Relaxed crystal structures

NbGaSi (Fdd2), relaxed in HSE06:
{"group": "Fdd2", "cell": {"a": 4.991, "b": 8.777, "c": 8.464}, "sites": [["Nb", "8a", 0, 0, 0], ["Si", "8a", 0, 0, 0.3307], ["Ga", "8a", 0, 0, 0.6613]]}

MoGa2 (P6222), relaxed in HSE06:
{"group": "P6_222", "cell": {"a": 4.877, "c": 6.639}, "sites": [["Mo", "3d", 0.5, 0, 0.5], ["Ga", "6j", 0.1711, 0.3422, 0.5]]}

MoGa2 (Cmcm), relaxed in HSE06:
{"group": "Cmcm", "cell": {"a": 3.632, "b": 13.634, "c": 3.645}, "sites": [["Mo", "4c", 0, 0.0993, 0.25], ["Ga", "4c", 0, 0.4333, 0.25], ["Ga", "4c", 0, 0.7474, 0.25]]}

NbGaSi (Cmcm), relaxed in HSE06:
{"group": "Cmcm", "cell": {"a": 3.606, "b": 14.036, "c": 3.625}, "sites": [["Nb", "4c", 0, 0.0961, 0.25], ["Ga", "4c", 0, 0.7492, 0.25], ["Si", "4c", 0, 0.4412, 0.25]]}

TaGaSi (Cmcm), relaxed in HSE06:
{"group": "Cmcm", "cell": {"a": 3.601, "b": 13.988, "c": 3.631}, "sites": [["Ta", "4c", 0, 0.0962, 0.25], ["Ga", "4c", 0, 0.7495, 0.25], ["Si", "4c", 0, 0.4412, 0.25]]}

WGa2 (Cmcm), relaxed in r2SCAN:
{"group": "Cmcm", "cell": {"a": 3.636, "b": 13.646, "c": 3.643}, "sites": [["W", "4c", 0, 0.0995, 0.25], ["Ga", "4c", 0, 0.4348, 0.25], ["Ga", "4c", 0, 0.7482, 0.25]]}

MoGaAl (Cmcm), relaxed in HSE06:
{"group": "Cmcm", "cell": {"a": 3.619, "b": 13.467, "c": 3.672}, "sites": [["Mo", "4c", 0, 0.0973, 0.25], ["Al", "4c", 0, 0.4329, 0.25], ["Ga", "4c", 0, 0.7479, 0.25]]}

MoGaAl (I41/amd), relaxed in HSE06:
{"group": "I4_1/amd", "origin": 1, "cell": {"a": 3.643, "c": 26.928}, "sites": [["Mo", "8e", 0, 0, 0.1736], ["Al", "8e", 0, 0, 0.3412], ["Ga", "4a", 0, 0, 0], ["Ga", "4b", 0, 0, 0.5]]}

MoGaAl (Fdd2), relaxed in HSE06:
{"group": "Fdd2", "cell": {"a": 4.933, "b": 8.827, "c": 8.289}, "sites": [["Mo", "8a", 0, 0, 0], ["Al", "8a", 0, 0, 0.3343], ["Ga", "8a", 0, 0, 0.6694]]}

MoGaAl (I41md), relaxed in HSE06:
{"group": "I4_1md", "cell": {"a": 3.644, "c": 26.949}, "sites": [["Mo", "4a", 0, 0, 0], ["Mo", "4a", 0, 0, 0.3479], ["Ga", "4a", 0, 0, 0.5159], ["Ga", "4a", 0, 0, 0.6738], ["Al", "4a", 0, 0, 0.1739], ["Al", "4a", 0, 0, 0.8338]]}
